Relaxed structures: P63/mmc Ti3AlC2(0001) on P63/mmc C(0001)

9 cells of Ti3AlC2(0001) on 13 of C(0001), with [2-1-10] along [7-5-20]; the film is strained by −3.8% and −3.8% in the plane and +2.1% along its normal. The learned potential PET-MAD placed the film on the substrate, for up to three pairs of terminations. DFT then relaxed up to 6 Å on each side of the interface, with the rest of the substrate held and the rest of the film rigid, and the same atoms of each slab alone.

The strained slab of P63/mmc Ti3AlC2(0001) alone (18 Al, 36 C and 54 Ti atoms), relaxed in r2SCAN+rVV10:
108
Lattice="-2.456 8.5078 0 -6.14 -6.3809 0 0 0 30.24" pbc="T T F"
Ti -5.641 -2.894 6.857
Ti -3.595 -0.768 6.857
Ti -6.46 -0.059 6.857
Ti -1.548 1.359 6.857
Ti -4.413 2.068 6.857
Ti -7.279 2.777 6.857
Ti -2.367 4.195 6.857
Ti -5.232 4.904 6.857
Ti -3.185 7.031 6.857
C -4.414 -4.079 7.943
C -2.368 -1.952 7.943
C -5.233 -1.243 7.943
C -0.321 0.175 7.943
C -3.186 0.883 7.943
C -6.052 1.592 7.943
C -1.14 3.01 7.943
C -4.005 3.719 7.943
C -1.958 5.846 7.943
Ti -6.051 -4.551 9.27
Ti -4.005 -2.424 9.27
Ti -6.87 -1.715 9.27
Ti -1.958 -0.297 9.27
Ti -4.823 0.412 9.27
Ti -7.689 1.121 9.27
Ti -2.777 2.539 9.27
Ti -5.642 3.248 9.27
Ti -3.595 5.374 9.27
C -5.642 -2.895 10.574
C -3.595 -0.768 10.574
C -6.46 -0.059 10.574
C -1.548 1.359 10.574
C -4.414 2.068 10.574
C -7.279 2.777 10.574
C -2.367 4.195 10.574
C -5.232 4.904 10.574
C -3.186 7.03 10.574
Ti -4.414 -4.078 11.685
Ti -2.367 -1.951 11.685
Ti -5.233 -1.242 11.685
Ti -0.321 0.176 11.685
Ti -3.186 0.885 11.685
Ti -6.051 1.594 11.685
Ti -1.139 3.012 11.685
Ti -4.005 3.721 11.685
Ti -1.958 5.848 11.685
Al -6.051 -4.551 13.99
Al -4.004 -2.424 13.99
Al -6.87 -1.715 13.99
Al -1.958 -0.297 13.99
Al -4.823 0.412 13.99
Al -7.688 1.121 13.99
Al -2.776 2.539 13.99
Al -5.642 3.248 13.99
Al -3.595 5.375 13.99
Ti -4.414 -4.078 16.295
Ti -2.368 -1.951 16.295
Ti -5.233 -1.242 16.295
Ti -0.321 0.176 16.295
Ti -3.186 0.885 16.295
Ti -6.052 1.594 16.295
Ti -1.14 3.011 16.295
Ti -4.005 3.72 16.295
Ti -1.958 5.847 16.295
C -5.642 -2.897 17.422
C -3.596 -0.771 17.422
C -6.461 -0.062 17.422
C -1.549 1.356 17.422
C -4.414 2.065 17.422
C -7.28 2.774 17.422
C -2.368 4.192 17.422
C -5.233 4.901 17.422
C -3.186 7.028 17.422
Ti -6.053 -4.553 18.731
Ti -4.006 -2.426 18.731
Ti -6.871 -1.717 18.731
Ti -1.959 -0.299 18.731
Ti -4.825 0.41 18.731
Ti -7.69 1.119 18.731
Ti -2.778 2.537 18.731
Ti -5.643 3.246 18.731
Ti -3.597 5.373 18.731
C -4.414 -4.081 20.035
C -2.368 -1.954 20.035
C -5.233 -1.245 20.035
C -0.321 0.173 20.035
C -3.186 0.882 20.035
C -6.052 1.591 20.035
C -1.14 3.009 20.035
C -4.005 3.718 20.035
C -1.958 5.845 20.035
Ti -5.642 -2.899 21.166
Ti -3.595 -0.772 21.166
Ti -6.46 -0.063 21.166
Ti -1.548 1.355 21.166
Ti -4.414 2.064 21.166
Ti -7.279 2.773 21.166
Ti -2.367 4.191 21.166
Ti -5.232 4.9 21.166
Ti -3.186 7.027 21.166
Al -6.048 -4.553 23.435
Al -4.002 -2.426 23.435
Al -6.867 -1.717 23.435
Al -1.955 -0.299 23.435
Al -4.82 0.41 23.435
Al -7.686 1.119 23.435
Al -2.774 2.537 23.435
Al -5.639 3.246 23.435
Al -3.592 5.373 23.435
